Relaxed structures: Rb2KAs

In Rb2KAs, one As atom in 8 was replaced by Si or P. All runs used one cell of 32 atoms, in which the atoms and the lattice relaxed.

Rb2KAs (P63/mmc), relaxed in r2SCAN+SOC:
{"group": "P6_3/mmc", "cell": {"a": 5.884, "c": 10.853}, "sites": [["As", "2c", "1/3", "2/3", 0.25], ["K", "2b", 0, 0, 0.25], ["Rb", "4f", "1/3", "2/3", 0.5828]]}

Rb2KAs (P63/mmc), relaxed in HSE12:
{"group": "P6_3/mmc", "cell": {"a": 5.899, "c": 10.872}, "sites": [["As", "2d", "1/3", "2/3", 0.75], ["K", "2b", 0, 0, 0.25], ["Rb", "4f", "1/3", "2/3", 0.0824]]}

Si substituting for As in Rb2KAs (P63/mmc), 1 in 8, relaxed in r2SCAN:
{"group": "P-6m2", "cell": {"a": 11.82, "c": 10.915}, "sites": [["As", "1f", "2/3", "1/3", 0.5], ["As", "3j", 0.0002, 0.5001, 0], ["As", "3k", 0.1673, 0.3346, 0.5], ["K", "1c", "1/3", "2/3", 0], ["K", "1d", "1/3", "2/3", 0.5], ["K", "3j", 0.3383, 0.1692, 0], ["K", "3k", 0.3328, 0.1664, 0.5], ["Rb", "2g", 0, 0, 0.3361], ["Rb", "2i", "2/3", "1/3", 0.1685], ["Rb", "6n", 0.1687, 0.3374, 0.1691], ["Rb", "6n", 0.5003, 0.0006, 0.3331], ["Si", "1a", 0, 0, 0]]}

Si substituting for As in Rb2KAs (P63/mmc), 1 in 8, relaxed in PBEsol:
{"group": "P-6m2", "cell": {"a": 11.72, "c": 10.798}, "sites": [["As", "1f", "2/3", "1/3", 0.5], ["As", "3j", 0.0001, 0.5001, 0], ["As", "3k", 0.1672, 0.3344, 0.5], ["K", "1c", "1/3", "2/3", 0], ["K", "1d", "1/3", "2/3", 0.5], ["K", "3j", 0.3379, 0.1689, 0], ["K", "3k", 0.3329, 0.1665, 0.5], ["Rb", "2g", 0, 0, 0.3346], ["Rb", "2i", "2/3", "1/3", 0.1695], ["Rb", "6n", 0.1686, 0.3371, 0.1702], ["Rb", "6n", 0.5004, 0.0009, 0.3321], ["Si", "1a", 0, 0, 0]]}

Si substituting for As in Rb2KAs (P63/mmc), 1 in 8, relaxed in r2SCAN+SOC:
{"group": "P-6m2", "cell": {"a": 11.814, "c": 10.925}, "sites": [["As", "1a", 0, 0, 0], ["As", "3j", 0.0014, 0.5007, 0], ["As", "3k", 0.1667, 0.3333, 0.5], ["K", "1c", "1/3", "2/3", 0], ["K", "1d", "1/3", "2/3", 0.5], ["K", "3j", 0.3339, 0.1669, 0], ["K", "3k", 0.3286, 0.1643, 0.5], ["Rb", "2g", 0, 0, 0.3315], ["Rb", "2i", "2/3", "1/3", 0.1634], ["Rb", "6n", 0.0038, 0.5019, 0.3306], ["Rb", "6n", 0.1664, 0.3328, 0.1668], ["Si", "1f", "2/3", "1/3", 0.5]]}

P substituting for As in Rb2KAs (P63/mmc), 1 in 8, relaxed in r2SCAN:
{"group": "P-6m2", "cell": {"a": 11.739, "c": 10.828}, "sites": [["As", "1e", "2/3", "1/3", 0], ["As", "3j", 0.1665, 0.333, 0], ["As", "3k", 0.5001, 0.0002, 0.5], ["K", "1c", "1/3", "2/3", 0], ["K", "1d", "1/3", "2/3", 0.5], ["K", "3j", 0.3332, 0.1666, 0], ["K", "3k", 0.3293, 0.1646, 0.5], ["P", "1b", 0, 0, 0.5], ["Rb", "2g", 0, 0, 0.1694], ["Rb", "2i", "2/3", "1/3", 0.3337], ["Rb", "6n", 0.166, 0.3319, 0.3332], ["Rb", "6n", 0.5001, 0.0002, 0.1673]]}

P substituting for As in Rb2KAs (P63/mmc), 1 in 8, relaxed in PBEsol:
{"group": "P-6m2", "cell": {"a": 11.642, "c": 10.718}, "sites": [["As", "1a", 0, 0, 0], ["As", "3j", 0.0003, 0.5001, 0], ["As", "3k", 0.3331, 0.1665, 0.5], ["K", "1e", "2/3", "1/3", 0], ["K", "1f", "2/3", "1/3", 0.5], ["K", "3j", 0.1668, 0.3336, 0], ["K", "3k", 0.1688, 0.3377, 0.5], ["P", "1d", "1/3", "2/3", 0.5], ["Rb", "2g", 0, 0, 0.3328], ["Rb", "2h", "1/3", "2/3", 0.1707], ["Rb", "6n", 0.0012, 0.5006, 0.3321], ["Rb", "6n", 0.3331, 0.1665, 0.1683]]}

P substituting for As in Rb2KAs (P63/mmc), 1 in 8, relaxed in r2SCAN+SOC:
{"group": "P-6m2", "cell": {"a": 11.74, "c": 10.828}, "sites": [["As", "1a", 0, 0, 0], ["As", "3j", 0.0003, 0.5002, 0], ["As", "3k", 0.3331, 0.1666, 0.5], ["K", "1e", "2/3", "1/3", 0], ["K", "1f", "2/3", "1/3", 0.5], ["K", "3j", 0.1667, 0.3335, 0], ["K", "3k", 0.1687, 0.3374, 0.5], ["P", "1d", "1/3", "2/3", 0.5], ["Rb", "2g", 0, 0, 0.3337], ["Rb", "2h", "1/3", "2/3", 0.1694], ["Rb", "6n", 0.0014, 0.5007, 0.3332], ["Rb", "6n", 0.3331, 0.1666, 0.1673]]}

P substituting for As in Rb2KAs (P63/mmc), 1 in 8, relaxed in HSE12:
{"group": "P-6m2", "cell": {"a": 11.767, "c": 10.845}, "sites": [["As", "1a", 0, 0, 0], ["As", "3j", 0.5002, 0.0003, 0], ["As", "3k", 0.1666, 0.3331, 0.5], ["K", "1c", "1/3", "2/3", 0], ["K", "1d", "1/3", "2/3", 0.5], ["K", "3j", 0.3336, 0.1668, 0], ["K", "3k", 0.3379, 0.1689, 0.5], ["P", "1f", "2/3", "1/3", 0.5], ["Rb", "2g", 0, 0, 0.3335], ["Rb", "2i", "2/3", "1/3", 0.1701], ["Rb", "6n", 0.1665, 0.333, 0.1677], ["Rb", "6n", 0.5006, 0.0013, 0.3328]]}
